Relaxed crystal structures

Y4Te3Se3 (R3m), relaxed in r2SCAN+D4:
{"group": "R3m", "cell": {"a": 4.227, "c": 60.898}, "sites": [["Y", "3a", 0, 0, 0], ["Y", "3a", 0, 0, 0.1033], ["Y", "3a", 0, 0, 0.4968], ["Y", "3a", 0, 0, 0.607], ["Te", "3a", 0, 0, 0.1908], ["Te", "3a", 0, 0, 0.6939], ["Te", "3a", 0, 0, 0.913], ["Se", "3a", 0, 0, 0.3035], ["Se", "3a", 0, 0, 0.4155], ["Se", "3a", 0, 0, 0.8003]]}

La4C2TeCl2 (P-3m1), relaxed in r2SCAN+D4:
{"group": "P-3m1", "cell": {"a": 4.056, "c": 16.865}, "sites": [["Te", "1a", 0, 0, 0], ["La", "2d", "1/3", "2/3", 0.1356], ["C", "2d", "2/3", "1/3", 0.2218], ["La", "2c", 0, 0, 0.3078], ["Cl", "2d", "1/3", "2/3", 0.4116]]}

La4CNTeCl3 (R3m), relaxed in r2SCAN+D4:
{"group": "R3m", "cell": {"a": 4.041, "c": 57.835}, "sites": [["Cl", "3a", 0, 0, 0], ["La", "3a", 0, 0, 0.6968], ["C", "3a", 0, 0, 0.3889], ["La", "3a", 0, 0, 0.0806], ["Cl", "3a", 0, 0, 0.778], ["Cl", "3a", 0, 0, 0.4962], ["La", "3a", 0, 0, 0.1932], ["N", "3a", 0, 0, 0.8791], ["La", "3a", 0, 0, 0.5773], ["Te", "3a", 0, 0, 0.2775]]}

Li2Y2HgTeSe4 (R3m), relaxed in r2SCAN+D4:
{"group": "R3m", "cell": {"a": 4.189, "c": 51.942}, "sites": [["Se", "3a", 0, 0, 0], ["Y", "3a", 0, 0, 0.3653], ["Se", "3a", 0, 0, 0.7277], ["Li", "3a", 0, 0, 0.0956], ["Se", "3a", 0, 0, 0.4555], ["Y", "3a", 0, 0, 0.8206], ["Se", "3a", 0, 0, 0.1821], ["Hg", "3a", 0, 0, 0.2335], ["Te", "3a", 0, 0, 0.5917], ["Li", "3a", 0, 0, 0.6431]]}

Li2Y2HgTeSe4 (P3m1), relaxed in r2SCAN+D4:
{"group": "P3m1", "cell": {"a": 4.161, "c": 16.869}, "sites": [["Se", "1a", 0, 0, 0], ["Y", "1b", "1/3", "2/3", 0.0951], ["Se", "1c", "2/3", "1/3", 0.1885], ["Li", "1a", 0, 0, 0.2848], ["Se", "1b", "1/3", "2/3", 0.3761], ["Y", "1c", "2/3", "1/3", 0.4714], ["Se", "1a", 0, 0, 0.5611], ["Hg", "1a", 0, 0, 0.7166], ["Te", "1b", "1/3", "2/3", 0.8015], ["Li", "1c", "2/3", "1/3", 0.9109]]}

Ac4P2H2TeS (R3m), relaxed in optB86b-vdW:
{"group": "R3m", "cell": {"a": 4.38, "c": 46.322}, "sites": [["Te", "3a", 0, 0, 0], ["Ac", "3a", 0, 0, 0.7146], ["P", "3a", 0, 0, 0.4165], ["Ac", "3a", 0, 0, 0.1268], ["P", "3a", 0, 0, 0.8278], ["Ac", "3a", 0, 0, 0.5368], ["H", "3a", 0, 0, 0.2032], ["S", "3a", 0, 0, 0.9117], ["Ac", "3a", 0, 0, 0.2832], ["H", "3a", 0, 0, 0.6185]]}

La2Y2GeH2TeS2 (R3m), relaxed in optB86b-vdW:
{"group": "R3m", "cell": {"a": 4.1, "c": 43.979}, "sites": [["Te", "3a", 0, 0, 0], ["Y", "3a", 0, 0, 0.7127], ["Ge", "3a", 0, 0, 0.4153], ["Y", "3a", 0, 0, 0.1189], ["S", "3a", 0, 0, 0.822], ["La", "3a", 0, 0, 0.5315], ["H", "3a", 0, 0, 0.1973], ["S", "3a", 0, 0, 0.907], ["La", "3a", 0, 0, 0.2824], ["H", "3a", 0, 0, 0.6166]]}

La4GeTeS2Br2 (R3m), relaxed in r2SCAN+D4:
{"group": "R3m", "cell": {"a": 4.589, "c": 53.197}, "sites": [["Br", "3a", 0, 0, 0], ["La", "3a", 0, 0, 0.3645], ["Ge", "3a", 0, 0, 0.7292], ["La", "3a", 0, 0, 0.0932], ["Te", "3a", 0, 0, 0.4651], ["La", "3a", 0, 0, 0.8384], ["S", "3a", 0, 0, 0.1879], ["S", "3a", 0, 0, 0.8938], ["La", "3a", 0, 0, 0.2432], ["Br", "3a", 0, 0, 0.6095]]}
